Relaxed structures from a DFT study of Sn on Si's site at the C core of the basal 90° Shockley partial in SiC (P63mc)

They can include metastable forms and reference structures, such as a clean host or a free molecule. Learned potentials proposed many of the starting structures, and made any amorphous part.

The defect in the dipole's cell (C448Si447Sn, charge +2), relaxed in r2SCAN:
896
Lattice="19.5527 -20.1928 -1.5565 17.7566 20.1928 1.5522 0 0 12.3107" pbc="T T T"
C 8.889 -5.503 -0.064
C 17.569 -17.964 -0.012
Si 19.365 -17.338 -0.007
C 19.449 -15.448 -0.01
Si 15.94 -14.789 -0.011
Si 21.241 -14.822 -0.011
C 15.969 -12.903 -0.011
C 21.281 -12.92 -0.013
Si 14.207 -12.27 -0.012
Si 19.512 -12.286 -0.012
Si 24.85 -12.311 -0.019
C 14.205 -10.4 -0.013
C 19.52 -10.395 -0.011
C 24.864 -10.398 -0.014
Si 12.43 -9.787 -0.014
Si 17.743 -9.764 -0.011
Si 23.083 -9.758 -0.012
Si 28.432 -9.762 -0.015
C 12.413 -7.916 -0.019
C 17.722 -7.873 -0.01
C 23.076 -7.845 -0.009
C 28.441 -7.83 -0.009
Si 8.883 -7.351 -0.036
Si 14.172 -7.281 -0.012
Si 19.49 -7.242 -0.009
Si 24.857 -7.204 -0.008
Si 30.234 -7.21 -0.016
C 14.133 -5.406 -0.009
C 19.44 -5.351 -0.007
C 24.831 -5.287 -0.003
C 30.258 -5.288 -0.02
Si 10.645 -4.886 -0.02
Si 5.405 -4.815 -0.02
Si 15.878 -4.751 -0.006
Si 21.203 -4.71 -0.008
Si 32.08 -4.695 -0.011
Si 26.618 -4.63 0.027
C 10.654 -3.055 -0.011
C 5.481 -2.931 -0.016
C 15.784 -2.861 0.002
C 21.094 -2.812 -0.01
C 32.157 -2.784 -0.016
Si 13.998 -2.263 0.006
Si 3.781 -2.241 0.012
Si 19.271 -2.201 -0.004
Si 24.656 -2.131 0.011
Si 30.374 -2.121 -0.028
C 13.809 -0.381 0.035
C 19.07 -0.314 -0.001
C 35.992 -0.304 -0.003
C 26.569 -2.687 0.082
C 4.037 -0.349 0.073
Si 5.912 0.237 0.125
Si 12.021 0.199 0.106
Si 27.197 0.552 0.336
Si 9.407 0.199 1.201
C 8.069 -3.027 1.361
Si 25.062 0.54 1.431
C 8.972 2.094 1.406
C 20.219 -17.979 1.535
Si 22.029 -17.36 1.539
C 22.113 -15.465 1.53
C 16.802 -15.431 1.527
Si 18.583 -14.804 1.528
Si 23.916 -14.85 1.523
C 13.325 -12.881 1.528
C 18.621 -12.911 1.527
C 23.95 -12.938 1.522
Si 16.857 -12.278 1.527
Si 22.177 -12.295 1.526
C 11.55 -10.409 1.525
C 16.86 -10.397 1.527
C 22.19 -10.394 1.527
C 27.539 -10.408 1.523
Si 9.773 -9.803 1.522
Si 15.085 -9.773 1.527
Si 20.408 -9.762 1.528
Si 25.76 -9.758 1.525
C 9.765 -7.942 1.51
C 15.064 -7.893 1.526
C 20.392 -7.862 1.53
C 25.761 -7.833 1.529
Si 11.53 -7.323 1.525
Si 16.826 -7.256 1.529
Si 22.167 -7.229 1.53
Si 27.548 -7.195 1.534
C 6.255 -5.456 1.516
C 11.509 -5.464 1.528
C 16.776 -5.372 1.533
C 22.122 -5.331 1.532
C 27.556 -5.27 1.544
Si 8.028 -4.877 1.456
Si 13.243 -4.789 1.53
Si 18.529 -4.728 1.533
Si 23.893 -4.683 1.533
Si 29.381 -4.665 1.532
C 2.88 -2.871 1.543
C 13.17 -2.9 1.543
C 18.422 -2.834 1.536
C 23.785 -2.783 1.534
C 29.449 -2.76 1.532
Si 6.368 -2.36 1.525
Si 11.394 -2.323 1.532
Si 16.617 -2.219 1.543
Si 21.944 -2.181 1.533
Si 33.109 -2.18 1.529
C 21.711 -0.294 1.53
C 33.339 -0.282 1.51
Si 19.902 0.331 1.54
Si 35.156 0.341 1.531
Si 29.93 0.409 1.513
C 19.737 2.221 1.543
Si 21.473 2.872 1.541
Si 31.86 2.904 1.543
C 5.241 4.697 1.538
C 10.691 4.66 1.531
C 16.078 4.714 1.544
C 21.403 4.752 1.545
C 31.92 4.782 1.543
Si 7.052 5.309 1.51
Si 12.474 5.318 1.54
Si 17.844 5.359 1.544
Si 23.148 5.41 1.549
Si 28.429 5.467 1.546
C 7.073 7.231 1.528
C 12.445 7.232 1.54
C 17.803 7.253 1.544
C 23.122 7.284 1.546
C 28.427 7.324 1.542
Si 10.655 7.864 1.543
Si 16.016 7.872 1.544
Si 21.343 7.891 1.544
Si 26.652 7.922 1.546
C 10.66 9.781 1.545
C 16.008 9.767 1.545
C 21.33 9.767 1.542
C 26.645 9.778 1.537
Si 14.231 10.405 1.546
Si 19.558 10.398 1.543
Si 24.868 10.387 1.539
C 14.251 12.313 1.548
C 19.57 12.288 1.544
C 24.866 12.252 1.535
Si 16.04 12.93 1.547
Si 21.346 12.899 1.542
C 16.092 14.826 1.55
C 21.385 14.78 1.543
Si 17.889 15.449 1.55
Si 27.655 -2.112 1.594
C 11.152 -0.443 1.605
C 1.33 -0.318 1.553
C 16.411 -0.334 1.562
Si 3.141 0.302 1.57
Si 14.589 0.283 1.59
C 3.333 2.194 1.556
C 14.423 2.177 1.569
C 30.083 2.292 1.554
C 24.923 2.381 1.551
Si 5.159 2.796 1.553
Si 10.771 2.75 1.558
Si 16.178 2.824 1.555
Si 26.667 3.004 1.594
C 26.669 4.848 1.569
C 17.995 17.347 1.556
Si 16.248 17.992 1.553
C 28.153 -0.244 1.699
C 6.737 -0.524 1.757
C 8.272 -0.528 2.47
Si 8.806 -2.36 2.906
Si 8.882 -7.339 3.045
C 8.876 -5.482 3.019
Si 24.686 -2.131 3.044
C 30.779 -0.251 3.02
C 24.417 -0.243 3.005
Si 7.94 2.719 2.973
C 7.953 4.642 3.026
C 17.564 -17.963 3.066
Si 19.359 -17.337 3.069
C 19.446 -15.447 3.067
Si 15.95 -14.777 3.067
Si 21.238 -14.82 3.066
C 15.975 -12.896 3.067
C 21.279 -12.919 3.065
Si 14.209 -12.272 3.068
Si 19.51 -12.286 3.066
Si 24.853 -12.313 3.058
C 14.207 -10.403 3.066
C 19.519 -10.395 3.067
C 24.866 -10.4 3.064
Si 12.433 -9.792 3.063
Si 17.742 -9.765 3.067
Si 23.084 -9.759 3.066
Si 28.433 -9.764 3.064
C 12.419 -7.926 3.059
C 17.721 -7.874 3.068
C 23.077 -7.846 3.068
C 28.441 -7.832 3.073
Si 14.174 -7.283 3.063
Si 19.49 -7.243 3.069
Si 24.858 -7.206 3.068
Si 30.234 -7.211 3.075
C 14.135 -5.408 3.065
C 19.438 -5.352 3.072
C 24.833 -5.29 3.069
C 30.259 -5.289 3.083
Si 5.407 -4.818 3.065
Si 10.616 -4.836 3.05
Si 15.876 -4.747 3.071
Si 21.201 -4.711 3.071
Si 32.084 -4.701 3.074
Si 26.621 -4.632 3.072
C 5.49 -2.941 3.072
C 10.572 -2.947 3.059
C 15.776 -2.854 3.079
C 21.09 -2.815 3.072
C 32.172 -2.798 3.079
C 26.575 -2.691 3.071
Si 3.78 -2.249 3.081
Si 13.982 -2.25 3.086
Si 19.27 -2.202 3.076
Si 30.4 -2.128 3.071
C 3.963 -0.35 3.111
C 13.708 -0.367 3.142
C 19.068 -0.316 3.076
C 35.988 -0.302 3.077
Si 5.761 0.24 3.147
Si 0.497 0.323 3.095
Si 17.261 0.312 3.09
Si 22.551 0.365 3.052
Si 32.555 0.374 3.059
C 6.06 2.131 3.068
C 11.67 2.115 3.112
C 17.093 2.204 3.089
C 22.364 2.248 3.08
C 32.701 2.259 3.078
C 27.528 2.375 3.141
Si 13.465 2.779 3.096
Si 18.839 2.847 3.082
Si 24.073 2.938 3.101
Si 34.483 2.878 3.078
Si 29.281 3.006 3.087
C 13.382 4.68 3.081
C 18.75 4.732 3.082
C 24.036 4.802 3.098
C 29.3 4.85 3.081
Si 9.76 5.279 3.066
Si 15.162 5.335 3.083
Si 20.504 5.379 3.083
Si 31.072 5.442 3.081
Si 25.784 5.453 3.103
C 9.758 7.21 3.077
C 15.125 7.239 3.082
C 20.468 7.264 3.083
C 25.773 7.313 3.088
Si 7.977 7.861 3.07
Si 13.335 7.861 3.082
Si 18.685 7.881 3.082
Si 23.995 7.909 3.084
Si 29.312 7.925 3.081
C 13.333 9.77 3.084
C 18.674 9.767 3.082
C 23.984 9.771 3.079
Si 11.555 10.42 3.083
Si 16.899 10.4 3.083
Si 22.211 10.393 3.081
C 11.568 12.346 3.086
C 16.918 12.299 3.085
C 22.216 12.271 3.08
Si 13.366 12.95 3.085
Si 18.699 12.918 3.084
Si 23.99 12.87 3.074
C 18.749 14.809 3.087
C 13.408 14.854 3.086
Si 20.536 15.427 3.085
Si 15.219 15.465 3.088
C 15.318 17.368 3.09
Si 18.904 17.978 3.096
Si 11.821 0.212 3.194
Si 27.853 0.575 3.414
Si 8.337 0.211 4.293
C 8.053 -3.009 4.495
Si 29.991 0.546 4.502
C 8.794 2.08 4.503
C 20.216 -17.978 4.606
Si 22.025 -17.357 4.607
C 22.112 -15.463 4.602
C 16.8 -15.433 4.606
Si 18.583 -14.806 4.607
Si 23.915 -14.848 4.595
C 13.323 -12.887 4.607
C 18.621 -12.912 4.606
C 23.95 -12.937 4.596
Si 16.857 -12.278 4.607
Si 22.176 -12.295 4.602
C 11.55 -10.409 4.603
C 16.859 -10.397 4.607
C 22.19 -10.394 4.604
C 27.538 -10.41 4.6
Si 9.774 -9.805 4.598
Si 15.085 -9.772 4.605
Si 20.409 -9.761 4.606
Si 25.76 -9.758 4.603
C 9.766 -7.945 4.583
C 15.063 -7.891 4.604
C 20.394 -7.86 4.607
C 25.76 -7.831 4.607
Si 11.529 -7.323 4.589
Si 16.825 -7.256 4.607
Si 22.17 -7.226 4.607
Si 27.543 -7.186 4.612
C 6.255 -5.463 4.597
C 11.509 -5.462 4.582
C 16.775 -5.371 4.609
C 22.129 -5.326 4.609
C 27.533 -5.246 4.622
Si 8.019 -4.869 4.555
Si 13.249 -4.8 4.604
Si 18.528 -4.728 4.61
Si 23.904 -4.676 4.607
Si 29.337 -4.617 4.609
C 2.883 -2.865 4.621
C 13.184 -2.92 4.614
C 18.419 -2.834 4.614
C 23.818 -2.767 4.601
C 29.333 -2.634 4.606
Si 11.414 -2.371 4.627
Si 6.372 -2.3 4.609
Si 16.616 -2.218 4.618
Si 21.957 -2.179 4.605
Si 33.121 -2.179 4.61
C 1.347 -0.317 4.642
C 16.418 -0.332 4.625
C 21.718 -0.294 4.588
C 33.344 -0.283 4.606
Si 14.603 0.286 4.641
Si 19.903 0.331 4.608
Si 35.154 0.341 4.616
Si 25.118 0.399 4.591
C 3.357 2.189 4.635
C 14.413 2.179 4.625
C 19.738 2.22 4.619
C 24.964 2.288 4.629
C 30.133 2.386 4.621
Si 10.688 2.682 4.603
Si 5.197 2.782 4.628
Si 16.174 2.825 4.622
Si 21.471 2.872 4.618
Si 31.893 2.944 4.619
C 10.656 4.619 4.612
C 5.252 4.688 4.616
C 16.08 4.714 4.621
C 21.401 4.753 4.621
C 26.666 4.836 4.644
C 31.937 4.809 4.619
Si 7.062 5.293 4.589
Si 12.455 5.294 4.617
Si 17.845 5.359 4.62
Si 23.143 5.422 4.626
Si 28.428 5.456 4.629
C 7.078 7.222 4.605
C 12.438 7.216 4.619
C 17.803 7.253 4.621
C 23.119 7.291 4.623
C 28.428 7.318 4.622
Si 10.653 7.853 4.615
Si 16.016 7.871 4.62
Si 21.341 7.894 4.621
Si 26.653 7.921 4.624
C 10.659 9.774 4.619
C 16.009 9.767 4.621
C 21.329 9.768 4.62
C 26.644 9.776 4.615
Si 14.231 10.404 4.621
Si 19.557 10.398 4.621
Si 24.868 10.388 4.617
C 14.25 12.314 4.623
C 19.57 12.288 4.622
C 24.866 12.255 4.612
Si 16.04 12.93 4.623
Si 21.345 12.899 4.62
C 16.091 14.827 4.626
C 21.385 14.779 4.622
Si 17.889 15.45 4.627
C 17.995 17.35 4.633
Si 16.247 17.993 4.631
Si 27.39 -2.083 4.662
C 6.588 -0.404 4.688
Si 3.173 0.299 4.668
Si 26.668 2.985 4.668
C 11.025 -0.542 4.836
C 26.9 -0.236 4.764
C 9.481 -0.559 5.512
Si 8.972 -2.39 5.969
C 17.568 -17.964 6.143
Si 19.365 -17.339 6.147
C 19.449 -15.448 6.145
Si 15.94 -14.789 6.145
Si 21.241 -14.822 6.144
C 15.969 -12.903 6.144
C 21.281 -12.921 6.142
Si 14.207 -12.27 6.144
Si 19.512 -12.286 6.144
Si 24.85 -12.311 6.135
C 14.205 -10.4 6.143
C 19.52 -10.395 6.144
C 24.864 -10.398 6.141
Si 12.43 -9.787 6.141
Si 17.743 -9.764 6.144
Si 23.083 -9.758 6.143
Si 28.432 -9.762 6.139
C 12.413 -7.916 6.137
C 17.722 -7.873 6.145
C 23.076 -7.845 6.146
C 28.441 -7.83 6.145
Si 8.882 -7.353 6.12
Si 14.172 -7.282 6.143
Si 19.49 -7.242 6.146
Si 24.857 -7.204 6.146
Si 30.234 -7.21 6.138
C 8.888 -5.506 6.091
C 14.132 -5.407 6.146
C 19.44 -5.351 6.148
C 30.258 -5.288 6.135
Si 10.643 -4.892 6.135
Si 5.406 -4.813 6.133
Si 15.876 -4.749 6.149
Si 21.203 -4.71 6.147
Si 32.079 -4.695 6.144
C 10.65 -3.065 6.144
C 5.484 -2.928 6.135
C 21.094 -2.812 6.145
C 32.157 -2.784 6.14
Si 30.373 -2.121 6.128
C 24.276 -0.26 6.108
C 30.639 -0.223 6.084
Si 22.502 0.361 6.137
Si 32.504 0.377 6.129
C 11.696 2.117 6.122
Si 7.951 2.721 6.091
C 7.956 4.644 6.127
Si 9.76 5.282 6.146
Si 7.977 7.861 6.146
C 24.831 -5.287 6.151
Si 26.618 -4.63 6.182
C 15.779 -2.858 6.157
C 26.57 -2.687 6.237
Si 13.991 -2.256 6.159
Si 3.784 -2.239 6.166
Si 19.271 -2.201 6.15
Si 24.656 -2.131 6.167
C 13.792 -0.368 6.183
C 4.045 -0.346 6.226
C 19.071 -0.314 6.154
C 35.992 -0.304 6.152
Si 11.992 0.222 6.222
Si 0.489 0.325 6.168
Si 17.253 0.312 6.166
C 6.09 2.14 6.183
C 17.089 2.203 6.159
C 22.358 2.249 6.155
C 32.692 2.258 6.156
C 27.517 2.358 6.217
Si 13.476 2.792 6.151
Si 18.837 2.844 6.158
Si 24.071 2.941 6.151
Si 34.48 2.874 6.158
Si 29.272 2.962 6.175
C 13.387 4.687 6.157
C 18.749 4.73 6.16
C 24.035 4.803 6.159
C 29.294 4.824 6.167
Si 15.165 5.339 6.157
Si 20.504 5.378 6.16
Si 31.066 5.434 6.16
Si 25.784 5.451 6.177
C 9.759 7.212 6.152
C 15.127 7.241 6.159
C 20.468 7.264 6.16
C 25.772 7.312 6.165
Si 13.336 7.86 6.157
Si 18.685 7.881 6.16
Si 23.995 7.908 6.162
Si 29.312 7.926 6.159
C 13.335 9.767 6.158
C 18.674 9.767 6.16
C 23.984 9.771 6.157
Si 11.557 10.415 6.157
Si 16.899 10.4 6.16
Si 22.211 10.393 6.158
C 11.574 12.335 6.162
C 16.917 12.3 6.162
C 22.216 12.27 6.158
Si 13.369 12.947 6.163
Si 18.699 12.919 6.162
Si 23.99 12.867 6.152
C 18.75 14.81 6.164
C 13.414 14.851 6.167
Si 20.536 15.43 6.163
Si 15.222 15.464 6.166
C 15.325 17.366 6.17
Si 18.907 17.979 6.175
Si 5.926 0.242 6.277
Si 27.197 0.552 6.492
Si 9.403 0.196 7.362
C 8.067 -3.031 7.516
Si 8.027 -4.879 7.611
Si 25.063 0.54 7.586
C 8.968 2.091 7.574
Si 10.769 2.75 7.639
C 20.219 -17.98 7.688
Si 22.029 -17.361 7.69
C 22.113 -15.466 7.684
C 16.802 -15.431 7.683
Si 23.916 -14.851 7.676
Si 18.584 -14.805 7.683
C 13.325 -12.881 7.683
C 18.621 -12.911 7.682
C 23.951 -12.939 7.677
Si 16.857 -12.278 7.682
Si 22.177 -12.295 7.681
C 11.55 -10.409 7.681
C 16.86 -10.397 7.682
C 22.19 -10.394 7.682
C 27.536 -10.401 7.677
Si 9.773 -9.803 7.678
Si 15.085 -9.773 7.682
Si 20.408 -9.762 7.683
Si 25.757 -9.755 7.68
C 9.765 -7.942 7.666
C 15.064 -7.893 7.681
C 20.392 -7.862 7.685
C 25.76 -7.831 7.685
Si 11.53 -7.324 7.681
Si 16.826 -7.256 7.684
Si 22.167 -7.229 7.685
Si 27.547 -7.194 7.689
C 6.254 -5.458 7.67
C 11.509 -5.465 7.685
C 16.776 -5.372 7.687
C 22.121 -5.331 7.687
C 27.555 -5.269 7.699
Si 13.243 -4.789 7.684
Si 18.529 -4.728 7.687
Si 23.893 -4.682 7.688
Si 29.381 -4.665 7.687
C 2.879 -2.872 7.695
C 13.17 -2.901 7.697
C 18.421 -2.833 7.69
C 23.784 -2.782 7.689
C 29.449 -2.76 7.688
Si 6.367 -2.362 7.68
Si 11.394 -2.324 7.677
Si 16.617 -2.219 7.697
Si 21.944 -2.181 7.688
Si 33.11 -2.18 7.684
Si 27.655 -2.112 7.75
C 11.154 -0.444 7.737
C 1.329 -0.318 7.705
C 16.41 -0.333 7.713
C 21.711 -0.294 7.685
C 33.339 -0.282 7.665
Si 3.139 0.302 7.72
Si 14.588 0.284 7.734
Si 19.901 0.331 7.695
Si 35.156 0.341 7.686
Si 29.93 0.409 7.669
C 3.33 2.194 7.7
C 14.42 2.178 7.692
C 19.737 2.221 7.698
C 30.083 2.292 7.71
C 24.923 2.381 7.707
Si 5.155 2.797 7.689
Si 16.176 2.824 7.695
Si 21.473 2.872 7.696
Si 31.861 2.904 7.698
Si 26.667 3.004 7.749
C 5.24 4.698 7.689
C 10.691 4.659 7.689
C 16.078 4.714 7.698
C 21.403 4.752 7.7
C 26.669 4.848 7.725
C 31.92 4.782 7.698
Si 7.052 5.308 7.663
Si 12.473 5.318 7.696
Si 17.844 5.359 7.698
Si 23.148 5.41 7.705
Si 28.429 5.467 7.702
C 7.073 7.231 7.681
C 12.445 7.231 7.698
C 17.803 7.253 7.698
C 23.122 7.284 7.701
C 28.427 7.324 7.697
Si 10.655 7.864 7.688
Si 16.016 7.872 7.698
Si 21.343 7.891 7.699
Si 26.652 7.922 7.702
C 10.659 9.781 7.694
C 16.008 9.767 7.699
C 21.33 9.766 7.697
C 26.645 9.778 7.693
Si 14.231 10.405 7.697
Si 19.558 10.398 7.699
Si 24.867 10.386 7.695
C 14.251 12.313 7.701
C 19.571 12.288 7.7
C 24.865 12.25 7.69
Si 16.04 12.93 7.702
Si 21.346 12.899 7.697
C 16.092 14.826 7.704
C 21.386 14.781 7.698
Si 17.889 15.449 7.705
C 17.995 17.348 7.71
Si 16.248 17.992 7.708
C 6.733 -0.527 7.912
C 28.153 -0.244 7.855
C 8.264 -0.534 8.627
Si 8.803 -2.362 9.059
C 11.767 2.063 9.098
Si 7.878 2.714 9.107
C 17.565 -17.964 9.222
Si 19.362 -17.338 9.225
C 19.447 -15.447 9.223
Si 15.95 -14.777 9.223
Si 21.239 -14.821 9.222
C 15.975 -12.896 9.222
C 21.28 -12.92 9.22
Si 14.21 -12.272 9.223
Si 19.511 -12.286 9.222
Si 24.853 -12.312 9.214
C 14.207 -10.403 9.222
C 19.52 -10.395 9.222
C 24.865 -10.398 9.219
Si 12.433 -9.791 9.219
Si 17.742 -9.766 9.222
Si 23.083 -9.758 9.221
Si 28.431 -9.76 9.22
C 12.419 -7.926 9.215
C 17.721 -7.874 9.223
C 23.076 -7.845 9.223
C 28.441 -7.829 9.228
Si 8.882 -7.338 9.2
Si 14.174 -7.283 9.219
Si 19.49 -7.243 9.224
Si 24.857 -7.204 9.223
Si 30.234 -7.21 9.23
C 8.877 -5.479 9.175
C 14.136 -5.407 9.22
C 19.439 -5.352 9.226
C 24.832 -5.289 9.224
C 30.259 -5.288 9.239
Si 5.405 -4.821 9.219
Si 10.617 -4.831 9.206
Si 15.878 -4.749 9.226
Si 21.201 -4.711 9.226
Si 32.084 -4.701 9.23
Si 26.62 -4.632 9.228
C 5.486 -2.945 9.225
C 10.574 -2.936 9.214
C 15.78 -2.857 9.233
C 21.09 -2.815 9.227
C 32.172 -2.798 9.235
C 26.574 -2.69 9.227
Si 3.776 -2.251 9.235
Si 13.989 -2.256 9.239
Si 19.27 -2.202 9.23
Si 24.685 -2.131 9.2
Si 30.4 -2.128 9.226
C 19.066 -0.316 9.231
C 30.779 -0.251 9.175
C 35.988 -0.302 9.232
C 24.416 -0.243 9.16
Si 0.497 0.322 9.249
Si 17.258 0.312 9.243
Si 22.551 0.365 9.207
Si 32.555 0.374 9.215
C 6.019 2.128 9.206
C 17.085 2.204 9.238
C 22.363 2.248 9.236
C 32.701 2.259 9.233
Si 13.492 2.781 9.224
Si 18.834 2.846 9.235
Si 34.484 2.877 9.233
Si 29.281 3.006 9.243
C 7.95 4.643 9.182
C 13.384 4.684 9.238
C 18.749 4.731 9.237
C 29.3 4.85 9.237
Si 9.752 5.319 9.208
Si 15.163 5.338 9.237
Si 20.504 5.378 9.238
Si 31.072 5.442 9.236
C 9.75 7.237 9.218
C 15.127 7.242 9.237
C 20.467 7.264 9.238
C 25.772 7.313 9.244
Si 7.972 7.873 9.222
Si 13.339 7.871 9.235
Si 18.685 7.881 9.237
Si 23.995 7.909 9.24
Si 29.312 7.925 9.237
C 13.335 9.776 9.236
C 18.673 9.767 9.237
C 23.984 9.771 9.235
Si 11.554 10.421 9.236
Si 16.899 10.4 9.238
Si 22.211 10.393 9.236
C 11.568 12.347 9.24
C 16.917 12.299 9.24
C 22.216 12.271 9.235
Si 13.366 12.95 9.239
Si 18.698 12.918 9.239
Si 23.989 12.869 9.228
C 18.749 14.809 9.242
C 13.408 14.854 9.241
Si 20.535 15.426 9.239
Si 15.219 15.465 9.243
C 15.319 17.368 9.245
Si 18.904 17.978 9.25
C 3.952 -0.353 9.263
C 13.725 -0.379 9.29
Si 5.743 0.234 9.295
Si 11.861 0.195 9.307
C 27.528 2.375 9.297
Si 24.072 2.938 9.257
C 24.036 4.802 9.253
Si 25.784 5.453 9.259
Si 27.853 0.575 9.569
Si 8.287 0.178 10.451
C 9.766 -7.944 10.739
Si 11.529 -7.321 10.744
C 11.509 -5.458 10.737
Si 8.018 -4.867 10.711
C 8.051 -3.006 10.652
C 21.717 -0.294 10.743
Si 25.118 0.399 10.746
Si 29.991 0.546 10.657
C 8.576 2.025 10.66
Si 7.059 5.296 10.744
C 20.217 -17.978 10.764
Si 22.027 -17.358 10.768
C 22.113 -15.464 10.759
C 16.801 -15.433 10.762
Si 18.583 -14.806 10.762
Si 23.915 -14.849 10.753
C 13.323 -12.887 10.762
C 18.621 -12.912 10.761
C 23.951 -12.938 10.752
Si 16.857 -12.278 10.762
Si 22.177 -12.295 10.758
C 11.55 -10.409 10.758
C 16.86 -10.397 10.762
C 22.19 -10.394 10.76
C 27.535 -10.402 10.755
Si 9.774 -9.804 10.753
Si 15.085 -9.772 10.76
Si 20.409 -9.761 10.761
Si 25.757 -9.754 10.758
C 15.064 -7.89 10.76
C 20.394 -7.86 10.763
C 25.759 -7.829 10.763
Si 16.825 -7.256 10.762
Si 22.17 -7.226 10.763
Si 27.542 -7.186 10.767
C 6.254 -5.462 10.752
C 16.776 -5.372 10.765
C 22.128 -5.325 10.764
C 27.533 -5.246 10.778
Si 13.249 -4.798 10.759
Si 18.529 -4.728 10.766
Si 23.904 -4.675 10.763
Si 29.337 -4.617 10.764
C 2.882 -2.866 10.777
C 13.187 -2.918 10.769
C 18.42 -2.834 10.769
C 23.818 -2.766 10.756
C 29.333 -2.634 10.761
Si 11.419 -2.358 10.781
Si 6.361 -2.311 10.764
Si 16.618 -2.22 10.773
Si 21.956 -2.179 10.76
Si 33.122 -2.179 10.765
Si 27.39 -2.083 10.818
C 6.557 -0.423 10.842
C 1.344 -0.318 10.798
C 16.42 -0.333 10.781
C 33.345 -0.283 10.762
Si 3.167 0.296 10.823
Si 14.606 0.282 10.798
Si 19.901 0.331 10.763
Si 35.155 0.341 10.772
C 3.349 2.187 10.79
C 14.411 2.177 10.781
C 19.733 2.22 10.774
C 24.963 2.287 10.784
C 30.133 2.386 10.776
Sn 10.636 2.651 10.776
Si 5.181 2.781 10.782
Si 16.172 2.825 10.777
Si 21.468 2.872 10.773
Si 31.893 2.944 10.775
Si 26.667 2.985 10.823
C 5.249 4.687 10.771
C 16.08 4.715 10.776
C 10.655 4.801 10.766
C 21.4 4.752 10.776
C 26.666 4.836 10.8
C 31.937 4.809 10.775
Si 12.469 5.335 10.772
Si 17.845 5.359 10.776
Si 23.143 5.421 10.781
Si 28.428 5.456 10.785
C 7.079 7.226 10.76
C 12.45 7.244 10.774
C 17.804 7.253 10.776
C 23.119 7.291 10.779
C 28.427 7.318 10.777
Si 10.652 7.861 10.771
Si 16.017 7.873 10.776
Si 21.341 7.894 10.777
Si 26.653 7.921 10.78
C 10.658 9.78 10.774
C 16.008 9.768 10.776
C 21.328 9.768 10.775
C 26.644 9.776 10.77
Si 14.231 10.407 10.776
Si 19.557 10.398 10.776
Si 24.869 10.388 10.772
C 14.25 12.316 10.778
C 19.569 12.287 10.778
C 24.867 12.256 10.767
Si 16.04 12.931 10.779
Si 21.345 12.898 10.775
C 16.091 14.827 10.781
C 21.384 14.778 10.776
Si 17.889 15.45 10.782
C 17.995 17.35 10.788
Si 16.247 17.993 10.786
C 26.899 -0.236 10.919
C 11.042 -0.518 10.994
C 9.483 -0.547 11.66
Si 8.975 -2.385 12.124
C 30.639 -0.223 12.239
C 24.276 -0.26 12.264
Si 0.49 0.325 12.325
Si 17.251 0.311 12.323
Si 22.502 0.362 12.292
Si 32.504 0.377 12.284
C 17.083 2.203 12.32
C 22.357 2.248 12.309
C 32.693 2.258 12.311
Si 7.893 2.716 12.266
Si 13.511 2.793 12.337
Si 18.834 2.844 12.315
Si 24.07 2.941 12.306
Si 34.481 2.874 12.314
Si 29.272 2.962 12.331
C 7.953 4.645 12.282
C 13.389 4.691 12.311
C 18.749 4.73 12.315
C 24.034 4.803 12.314
C 29.294 4.824 12.322
Si 9.752 5.324 12.314
Si 15.167 5.342 12.314
Si 20.504 5.377 12.316
Si 31.066 5.434 12.315
Si 25.784 5.451 12.332
C 9.751 7.24 12.321
C 15.129 7.244 12.315
C 20.467 7.263 12.316
C 25.772 7.312 12.321
Si 7.972 7.873 12.305
Si 13.34 7.871 12.314
Si 18.685 7.881 12.316
Si 23.995 7.909 12.317
Si 29.312 7.926 12.314
C 13.336 9.774 12.316
C 18.673 9.767 12.315
C 23.985 9.771 12.312
Si 11.556 10.416 12.315
Si 16.899 10.4 12.316
Si 22.211 10.393 12.314
C 11.573 12.336 12.318
C 16.917 12.3 12.318
C 22.216 12.27 12.313
Si 13.369 12.947 12.319
Si 18.698 12.919 12.317
Si 23.99 12.867 12.308
C 18.749 14.81 12.32
C 13.414 14.85 12.322
Si 20.536 15.429 12.319
Si 15.222 15.464 12.321
C 15.326 17.366 12.325
Si 18.905 17.978 12.331
C 6.056 2.137 12.353
C 27.518 2.358 12.373
C 11.801 2.068 12.456
